Relaxed structures from a DFT study of Os on Rh's site at the 1/2⟨110⟩ 60° dislocation in Rh (Fm-3m)

They can include metastable forms and reference structures, such as a clean host or a free molecule. Learned potentials proposed many of the starting structures, and made any amorphous part.

The defect in the dipole's cell (OsRh629), relaxed in PBEsol with the first 423 atoms held:
630
Lattice="40.6923 0 -0.6684 1.2043 26.2167 0.6924 0 0 8.0214" pbc="T T T"
Rh 19.523 1.009 -0.283
Rh 39.639 9.877 -0.299
Rh 21.156 3.115 -0.21
Rh 22.783 5.244 -0.15
Rh 38.204 7.618 -0.202
Rh 35.098 9.699 -0.171
Rh 35.337 3.162 -0.056
Rh 27.461 5.187 -0.125
Rh 32.133 5.243 -0.098
Rh 36.815 5.379 -0.078
Rh 24.398 7.395 -0.107
Rh 29.011 7.377 -0.102
Rh 19.806 7.525 -0.113
Rh 33.62 7.463 -0.122
Rh 25.966 9.565 -0.075
Rh 30.534 9.587 -0.102
Rh 21.406 9.667 -0.066
Rh 38.6 1.124 0.007
Rh 40.088 3.338 0.003
Rh 22.964 11.813 -0.026
Rh 2.021 7.829 0.24
Rh 0.868 5.543 0.703
Rh 2.701 1.299 0.774
Rh 41.566 23.092 0.764
Rh 7.524 1.367 0.937
Rh 4.237 3.482 0.891
Rh 40.325 14.306 0.942
Rh 17.13 1.117 1.041
Rh 12.33 1.321 1.006
Rh 9.119 3.534 1.036
Rh 40.47 7.722 1.049
Rh 38.845 12.043 1.031
Rh 18.78 3.206 1.115
Rh 13.991 3.427 1.091
Rh 5.761 5.64 1.101
Rh 37.373 9.78 1.11
Rh 25.124 5.201 1.198
Rh 29.797 5.202 1.227
Rh 20.435 5.313 1.179
Rh 34.471 5.305 1.249
Rh 15.682 5.508 1.171
Rh 10.679 5.668 1.161
Rh 22.096 7.448 1.227
Rh 26.704 7.371 1.234
Rh 31.317 7.41 1.23
Rh 35.918 7.533 1.186
Rh 17.535 7.624 1.223
Rh 13.092 7.872 1.235
Rh 32.817 9.634 1.207
Rh 37.709 3.246 1.306
Rh 39.172 5.462 1.281
Rh 8.712 7.89 1.279
Rh 23.683 9.601 1.267
Rh 28.251 9.561 1.252
Rh 19.139 9.757 1.275
Rh 14.644 9.988 1.295
Rh 10.167 10.113 1.344
Rh 20.701 11.896 1.32
Rh 16.198 12.118 1.341
Rh 4.257 7.856 1.431
Rh 5.706 10.07 1.444
Rh 7.198 12.293 1.428
Rh 11.697 12.292 1.371
Rh 17.765 14.255 1.383
Rh 13.247 14.443 1.402
Rh 8.709 14.504 1.432
Rh 19.325 16.389 1.43
Rh 14.805 16.59 1.442
Rh 2.382 25.305 1.436
Rh 2.685 12.212 1.54
Rh 4.172 14.444 1.496
Rh 1.112 16.556 1.548
Rh 5.676 16.668 1.478
Rh 10.244 16.691 1.451
Rh 16.405 18.732 1.489
Rh 2.59 18.792 1.498
Rh 7.199 18.879 1.478
Rh 11.812 18.861 1.483
Rh 18.137 20.854 1.539
Rh 4.077 21.012 1.474
Rh 13.427 21.012 1.526
Rh 8.749 21.069 1.501
Rh 5.6 23.218 1.488
Rh 7.151 25.407 1.544
Rh 1.209 9.975 1.613
Rh 19.818 22.943 1.608
Rh 15.054 23.141 1.586
Rh 10.326 23.24 1.551
Rh 11.919 25.398 1.622
Rh 16.687 25.248 1.658
Rh 0.304 1.219 2.051
Rh 1.797 3.434 2.077
Rh 40.692 25.222 2.07
Rh 5.11 1.342 2.204
Rh 40.986 18.722 2.196
Rh 9.931 1.367 2.315
Rh 6.673 3.512 2.323
Rh 3.327 5.594 2.303
Rh 41.111 12.137 2.288
Rh 19.523 1.009 2.391
Rh 14.732 1.227 2.363
Rh 16.392 3.313 2.441
Rh 11.568 3.517 2.406
Rh 39.639 9.877 2.374
Rh 21.156 3.115 2.464
Rh 22.783 5.244 2.524
Rh 27.461 5.187 2.549
Rh 18.073 5.403 2.511
Rh 13.223 5.612 2.504
Rh 8.193 5.663 2.482
Rh 38.204 7.618 2.472
Rh 35.098 9.699 2.502
Rh 35.337 3.162 2.617
Rh 32.133 5.243 2.576
Rh 36.815 5.379 2.596
Rh 24.398 7.395 2.567
Rh 29.011 7.377 2.572
Rh 19.806 7.525 2.561
Rh 33.62 7.463 2.552
Rh 15.296 7.746 2.563
Rh 10.905 7.923 2.589
Rh 25.966 9.565 2.599
Rh 30.534 9.587 2.572
Rh 21.406 9.667 2.608
Rh 16.886 9.868 2.619
Rh 22.964 11.813 2.648
Rh 38.6 1.124 2.681
Rh 40.088 3.338 2.677
Rh 6.492 7.859 2.666
Rh 7.936 10.096 2.723
Rh 12.404 10.082 2.652
Rh 18.446 12.002 2.666
Rh 13.949 12.223 2.691
Rh 9.446 12.31 2.731
Rh 20.013 14.139 2.709
Rh 15.511 14.36 2.73
Rh 4.946 12.263 2.812
Rh 6.442 14.485 2.795
Rh 10.978 14.492 2.751
Rh 17.072 16.499 2.775
Rh 3.393 16.621 2.843
Rh 7.96 16.694 2.798
Rh 12.528 16.655 2.783
Rh 18.676 18.633 2.826
Rh 4.893 18.845 2.82
Rh 14.114 18.809 2.823
Rh 9.506 18.885 2.816
Rh 1.739 20.95 2.801
Rh 6.413 21.054 2.822
Rh 3.238 23.165 2.794
Rh 4.764 25.371 2.82
Rh 2.021 7.829 2.913
Rh 3.464 10.04 2.855
Rh 1.901 14.385 2.884
Rh 15.775 20.943 2.871
Rh 11.086 21.055 2.852
Rh 17.43 23.051 2.935
Rh 7.963 23.243 2.859
Rh 12.687 23.206 2.908
Rh 9.538 25.418 2.928
Rh 19.08 25.14 3.009
Rh 14.3 25.339 2.979
Rh 2.701 1.299 3.447
Rh 0.868 5.543 3.376
Rh 41.566 23.092 3.438
Rh 7.524 1.367 3.611
Rh 4.237 3.482 3.565
Rh 40.325 14.306 3.616
Rh 17.13 1.117 3.714
Rh 12.33 1.321 3.679
Rh 9.119 3.534 3.71
Rh 40.47 7.722 3.722
Rh 38.845 12.043 3.705
Rh 18.78 3.206 3.788
Rh 13.991 3.427 3.765
Rh 15.682 5.508 3.845
Rh 5.761 5.64 3.775
Rh 10.679 5.668 3.835
Rh 37.373 9.78 3.784
Rh 25.124 5.201 3.871
Rh 29.797 5.202 3.901
Rh 20.435 5.313 3.852
Rh 34.471 5.305 3.923
Rh 22.096 7.448 3.901
Rh 26.704 7.371 3.908
Rh 31.317 7.41 3.904
Rh 35.918 7.533 3.86
Rh 17.535 7.624 3.897
Rh 13.092 7.872 3.909
Rh 23.683 9.601 3.941
Rh 28.251 9.561 3.926
Rh 32.817 9.634 3.881
Rh 19.139 9.757 3.949
Rh 37.709 3.246 3.98
Rh 39.172 5.462 3.955
Rh 8.712 7.89 3.953
Rh 14.644 9.988 3.969
Rh 10.167 10.113 4.018
Rh 20.7 11.896 3.994
Rh 16.198 12.118 4.015
Rh 11.697 12.292 4.044
Rh 4.257 7.856 4.105
Rh 5.706 10.07 4.117
Rh 7.198 12.293 4.102
Rh 17.765 14.255 4.057
Rh 13.247 14.443 4.076
Rh 8.709 14.504 4.106
Rh 19.325 16.389 4.104
Rh 14.805 16.59 4.116
Rh 10.244 16.691 4.125
Rh 4.077 21.012 4.148
Rh 2.382 25.305 4.11
Rh 2.685 12.212 4.213
Rh 4.172 14.444 4.17
Rh 1.112 16.556 4.222
Rh 5.676 16.668 4.152
Rh 16.405 18.732 4.162
Rh 2.59 18.792 4.172
Rh 7.199 18.879 4.152
Rh 11.812 18.861 4.156
Rh 18.137 20.854 4.213
Rh 13.427 21.012 4.2
Rh 8.749 21.069 4.175
Rh 5.6 23.218 4.161
Rh 10.326 23.24 4.225
Rh 7.151 25.407 4.217
Rh 1.209 9.975 4.286
Rh 19.818 22.943 4.282
Rh 15.054 23.141 4.26
Rh 16.687 25.248 4.332
Rh 11.919 25.398 4.295
Rh 0.304 1.219 4.725
Rh 40.692 25.222 4.744
Rh 1.797 3.434 4.751
Rh 5.11 1.342 4.877
Rh 40.986 18.722 4.87
Rh 14.732 1.227 5.036
Rh 9.931 1.367 4.989
Rh 6.672 3.512 4.996
Rh 3.327 5.594 4.977
Rh 39.639 9.877 5.048
Rh 41.111 12.137 4.962
Rh 19.523 1.009 5.065
Rh 21.156 3.115 5.138
Rh 16.392 3.313 5.115
Rh 11.568 3.517 5.079
Rh 38.204 7.618 5.146
Rh 22.783 5.244 5.198
Rh 27.461 5.187 5.223
Rh 32.133 5.243 5.25
Rh 18.073 5.403 5.184
Rh 13.223 5.612 5.177
Rh 8.193 5.663 5.156
Rh 24.398 7.395 5.241
Rh 29.011 7.377 5.246
Rh 19.806 7.525 5.234
Rh 33.62 7.463 5.226
Rh 15.296 7.746 5.237
Rh 30.534 9.587 5.246
Rh 35.098 9.699 5.176
Rh 35.337 3.162 5.291
Rh 40.088 3.338 5.35
Rh 36.815 5.379 5.27
Rh 6.492 7.859 5.34
Rh 10.905 7.923 5.263
Rh 25.966 9.565 5.272
Rh 21.406 9.667 5.282
Rh 16.886 9.868 5.293
Rh 12.404 10.082 5.325
Rh 22.964 11.813 5.321
Rh 18.446 12.002 5.34
Rh 38.6 1.124 5.354
Rh 7.936 10.096 5.397
Rh 13.949 12.223 5.365
Rh 9.446 12.31 5.404
Rh 20.013 14.139 5.382
Rh 15.511 14.36 5.403
Rh 10.978 14.492 5.425
Rh 17.072 16.499 5.448
Rh 3.464 10.04 5.529
Rh 4.946 12.263 5.486
Rh 6.442 14.485 5.469
Rh 3.393 16.621 5.517
Rh 7.96 16.694 5.472
Rh 12.528 16.655 5.456
Rh 18.676 18.633 5.5
Rh 4.893 18.845 5.494
Rh 14.114 18.809 5.497
Rh 9.506 18.885 5.49
Rh 1.739 20.95 5.475
Rh 15.775 20.943 5.544
Rh 6.413 21.054 5.496
Rh 11.086 21.055 5.526
Rh 3.238 23.165 5.468
Rh 7.963 23.243 5.533
Rh 4.764 25.371 5.494
Rh 2.021 7.829 5.587
Rh 1.901 14.385 5.557
Rh 17.43 23.051 5.608
Rh 12.687 23.206 5.582
Rh 9.538 25.418 5.602
Rh 19.08 25.14 5.682
Rh 14.3 25.339 5.653
Rh 0.868 5.543 6.05
Rh 2.701 1.299 6.121
Rh 41.566 23.092 6.112
Rh 4.237 3.482 6.239
Rh 7.524 1.367 6.284
Rh 40.325 14.306 6.29
Rh 17.13 1.117 6.388
Rh 12.33 1.321 6.353
Rh 13.991 3.427 6.438
Rh 9.119 3.534 6.383
Rh 5.761 5.64 6.449
Rh 40.47 7.722 6.396
Rh 38.845 12.043 6.378
Rh 18.78 3.206 6.462
Rh 25.124 5.201 6.545
Rh 20.435 5.313 6.526
Rh 15.682 5.508 6.518
Rh 10.679 5.668 6.509
Rh 35.918 7.533 6.533
Rh 37.373 9.78 6.457
Rh 29.797 5.202 6.575
Rh 34.471 5.305 6.596
Rh 39.172 5.462 6.629
Rh 22.096 7.448 6.574
Rh 26.704 7.371 6.581
Rh 31.317 7.41 6.577
Rh 17.535 7.624 6.571
Rh 8.712 7.89 6.627
Rh 13.092 7.872 6.583
Rh 23.683 9.601 6.614
Rh 28.251 9.561 6.599
Rh 32.817 9.634 6.554
Rh 19.139 9.757 6.622
Rh 14.644 9.988 6.643
Rh 37.709 3.246 6.654
Rh 10.167 10.113 6.691
Rh 20.701 11.896 6.667
Rh 16.198 12.118 6.689
Rh 11.697 12.292 6.718
Rh 17.765 14.255 6.731
Rh 4.257 7.856 6.778
Rh 5.706 10.071 6.791
Rh 7.198 12.293 6.775
Rh 4.172 14.444 6.843
Rh 13.247 14.443 6.75
Rh 8.709 14.504 6.78
Rh 19.325 16.389 6.778
Rh 14.805 16.59 6.79
Rh 5.676 16.668 6.826
Rh 10.244 16.691 6.799
Rh 16.405 18.732 6.836
Rh 2.59 18.792 6.846
Rh 7.199 18.879 6.826
Rh 11.812 18.861 6.83
Rh 4.077 21.012 6.821
Rh 8.749 21.069 6.848
Rh 5.6 23.218 6.835
Rh 2.382 25.305 6.784
Rh 2.685 12.212 6.887
Rh 1.112 16.556 6.895
Rh 18.137 20.854 6.886
Rh 13.427 21.012 6.874
Rh 15.054 23.141 6.934
Rh 10.326 23.24 6.898
Rh 7.151 25.407 6.891
Rh 1.209 9.975 6.96
Rh 19.818 22.943 6.956
Rh 16.687 25.248 7.006
Rh 11.919 25.398 6.969
Rh 0.304 1.219 7.398
Rh 1.797 3.434 7.424
Rh 40.692 25.222 7.417
Rh 40.986 18.722 7.544
Rh 5.11 1.342 7.551
Rh 41.111 12.137 7.635
Rh 14.732 1.227 7.71
Rh 9.931 1.367 7.662
Rh 6.672 3.512 7.67
Rh 3.327 5.594 7.651
Rh 16.392 3.313 7.788
Rh 11.568 3.517 7.753
Rh 8.193 5.663 7.829
Rh 18.073 5.403 7.858
Rh 13.223 5.612 7.851
Rh 15.296 7.746 7.911
Rh 10.905 7.924 7.936
Rh 6.492 7.859 8.014
Rh 16.886 9.868 7.967
Rh 12.404 10.082 7.999
Rh 18.446 12.002 8.014
Rh 13.949 12.223 8.038
Rh 7.936 10.096 8.07
Rh 9.446 12.31 8.078
Rh 20.013 14.139 8.057
Rh 15.511 14.36 8.078
Rh 6.442 14.485 8.143
Rh 10.978 14.492 8.1
Rh 17.072 16.499 8.123
Rh 7.96 16.694 8.146
Rh 12.528 16.655 8.131
Rh 1.739 20.95 8.149
Rh 3.238 23.165 8.142
Rh 3.464 10.04 8.202
Rh 4.946 12.263 8.16
Rh 1.901 14.385 8.232
Rh 3.393 16.621 8.191
Rh 18.676 18.633 8.174
Rh 4.893 18.845 8.168
Rh 14.114 18.809 8.171
Rh 9.506 18.885 8.164
Rh 15.775 20.943 8.219
Rh 6.413 21.054 8.171
Rh 11.086 21.055 8.2
Rh 7.963 23.243 8.207
Rh 4.764 25.371 8.168
Rh 17.43 23.051 8.283
Rh 12.687 23.206 8.256
Rh 14.3 25.339 8.327
Rh 9.538 25.418 8.276
Rh 19.08 25.14 8.357
Rh 24.288 0.858 -0.252
Rh 29.055 0.849 -0.186
Rh 25.883 3.017 -0.181
Rh 36.579 11.948 -0.231
Rh 33.527 14.043 -0.155
Rh 33.829 0.949 -0.068
Rh 30.61 3.037 -0.119
Rh 27.504 11.751 -0.054
Rh 32.039 11.812 -0.116
Rh 30.513 16.19 -0.058
Rh 24.515 13.964 0.008
Rh 29.017 13.966 -0.046
Rh 26.048 16.14 0.038
Rh 31.959 18.438 -0.019
Rh 23.123 18.385 0.143
Rh 27.501 18.354 0.105
Rh 25.528 20.584 0.212
Os 30.427 20.611 0.249
Rh 27.078 22.72 0.33
Rh 22.217 22.83 0.283
Rh 31.926 22.757 0.429
Rh 23.878 24.935 0.365
Rh 28.68 24.886 0.421
Rh 33.51 24.956 0.587
Rh 35.326 20.707 0.655
Rh 36.805 22.911 0.696
Rh 38.298 25.128 0.696
Rh 40.086 20.876 0.783
Rh 38.702 18.635 0.914
Rh 37.266 16.373 1.014
Rh 26.669 0.838 1.108
Rh 21.909 0.918 1.067
Rh 23.523 3.05 1.138
Rh 35.793 14.115 1.102
Rh 31.443 0.882 1.216
Rh 28.246 3.014 1.181
Rh 34.31 11.87 1.17
Rh 31.268 13.995 1.245
Rh 32.748 16.218 1.207
Rh 34.201 18.419 1.159
Rh 36.209 1.03 1.308
Rh 32.972 3.09 1.251
Rh 25.235 11.765 1.3
Rh 29.77 11.771 1.258
Rh 26.767 13.944 1.324
Rh 28.282 16.158 1.335
Rh 22.263 14.033 1.36
Rh 23.81 16.173 1.402
Rh 29.72 18.428 1.41
Rh 25.311 18.33 1.465
Rh 20.918 18.511 1.488
Rh 22.981 20.645 1.546
Rh 28.026 20.585 1.557
Rh 24.639 22.738 1.638
Rh 32.824 20.645 1.669
Rh 29.539 22.728 1.691
Rh 26.278 24.886 1.725
Rh 21.477 25.03 1.685
Rh 31.091 24.914 1.816
Rh 34.396 22.805 1.95
Rh 35.898 25.028 1.989
Rh 37.727 20.791 2.093
Rh 39.192 23.008 2.07
Rh 39.532 16.473 2.275
Rh 36.441 18.526 2.345
Rh 24.288 0.858 2.421
Rh 36.579 11.948 2.443
Rh 38.059 14.209 2.354
Rh 29.053 0.851 2.487
Rh 25.884 3.015 2.493
Rh 33.528 14.041 2.519
Rh 35.005 16.276 2.45
Rh 33.826 0.947 2.605
Rh 30.609 3.037 2.555
Rh 27.503 11.751 2.62
Rh 32.038 11.812 2.558
Rh 29.017 13.963 2.629
Rh 30.511 16.186 2.614
Rh 24.515 13.964 2.682
Rh 26.049 16.141 2.712
Rh 31.965 18.394 2.65
Rh 21.569 16.269 2.757
Rh 23.123 18.385 2.817
Rh 27.501 18.363 2.783
Rh 25.504 20.586 2.89
Rh 30.434 20.605 2.908
Rh 20.525 20.748 2.879
Rh 27.087 22.715 3.002
Rh 22.217 22.831 2.956
Rh 23.878 24.935 3.038
Rh 31.958 22.777 3.118
Rh 28.675 24.895 3.1
Rh 35.348 20.707 3.335
Rh 33.503 24.951 3.257
Rh 36.811 22.913 3.37
Rh 38.3 25.129 3.37
Rh 40.085 20.876 3.457
Rh 38.703 18.634 3.588
Rh 21.909 0.917 3.741
Rh 37.267 16.373 3.688
Rh 26.666 0.843 3.783
Rh 23.521 3.05 3.812
Rh 34.31 11.871 3.845
Rh 35.794 14.116 3.776
Rh 34.2 18.425 3.832
Rh 31.443 0.883 3.89
Rh 28.246 3.014 3.856
Rh 32.972 3.089 3.924
Rh 29.769 11.77 3.932
Rh 31.268 13.991 3.919
Rh 32.751 16.213 3.883
Rh 36.21 1.031 3.982
Rh 25.234 11.764 3.974
Rh 26.768 13.945 3.997
Rh 22.263 14.033 4.034
Rh 28.281 16.16 4.009
Rh 23.81 16.173 4.076
Rh 25.31 18.329 4.14
Rh 29.721 18.403 4.081
Rh 20.917 18.511 4.162
Rh 22.965 20.644 4.221
Rh 28.003 20.59 4.238
Rh 24.632 22.737 4.312
Rh 32.864 20.656 4.351
Rh 29.524 22.743 4.372
Rh 26.274 24.884 4.4
Rh 21.477 25.03 4.359
Rh 31.085 24.916 4.488
Rh 34.406 22.812 4.625
Rh 39.192 23.009 4.745
Rh 35.903 25.031 4.662
Rh 37.733 20.791 4.769
Rh 39.532 16.473 4.949
Rh 38.059 14.209 5.029
Rh 36.44 18.526 5.019
Rh 24.288 0.858 5.095
Rh 36.579 11.947 5.117
Rh 35.005 16.278 5.125
Rh 29.054 0.85 5.162
Rh 25.884 3.016 5.166
Rh 30.609 3.037 5.228
Rh 32.038 11.812 5.232
Rh 33.528 14.041 5.193
Rh 33.827 0.948 5.279
Rh 27.503 11.751 5.294
Rh 29.017 13.965 5.302
Rh 30.512 16.191 5.291
Rh 31.964 18.407 5.313
Rh 24.515 13.964 5.356
Rh 26.049 16.141 5.386
Rh 21.569 16.269 5.43
Rh 23.123 18.385 5.491
Rh 27.503 18.363 5.454
Rh 25.504 20.585 5.557
Rh 30.447 20.629 5.625
Rh 20.524 20.748 5.554
Rh 22.215 22.83 5.632
Rh 27.086 22.712 5.678
Rh 23.877 24.934 5.713
Rh 31.967 22.792 5.774
Rh 28.672 24.896 5.763
Rh 33.508 24.955 5.934
Rh 35.346 20.709 6.002
Rh 36.809 22.914 6.044
Rh 38.3 25.129 6.044
Rh 40.086 20.876 6.131
Rh 38.703 18.635 6.262
Rh 21.909 0.918 6.415
Rh 35.793 14.116 6.45
Rh 37.267 16.374 6.362
Rh 26.67 0.838 6.458
Rh 23.523 3.05 6.486
Rh 28.245 3.014 6.53
Rh 34.31 11.869 6.518
Rh 34.194 18.43 6.511
Rh 31.444 0.883 6.564
Rh 32.972 3.09 6.598
Rh 25.235 11.764 6.647
Rh 29.77 11.772 6.606
Rh 31.268 13.995 6.592
Rh 32.75 16.218 6.555
Rh 36.21 1.031 6.655
Rh 26.767 13.945 6.671
Rh 22.263 14.033 6.708
Rh 23.809 16.173 6.749
Rh 28.282 16.164 6.685
Rh 25.311 18.329 6.814
Rh 29.725 18.426 6.755
Rh 20.918 18.511 6.835
Rh 22.979 20.644 6.895
Rh 28.033 20.588 6.918
Rh 32.825 20.665 7.022
Rh 24.639 22.736 6.986
Rh 21.477 25.03 7.033
Rh 29.545 22.732 7.06
Rh 26.278 24.887 7.073
Rh 31.094 24.921 7.162
Rh 34.396 22.81 7.3
Rh 35.9 25.03 7.337
Rh 37.726 20.791 7.443
Rh 39.191 23.008 7.419
Rh 39.531 16.473 7.623
Rh 38.059 14.209 7.702
Rh 36.439 18.527 7.692
Rh 35.004 16.277 7.797
Rh 21.569 16.268 8.104
Rh 20.525 20.748 8.227
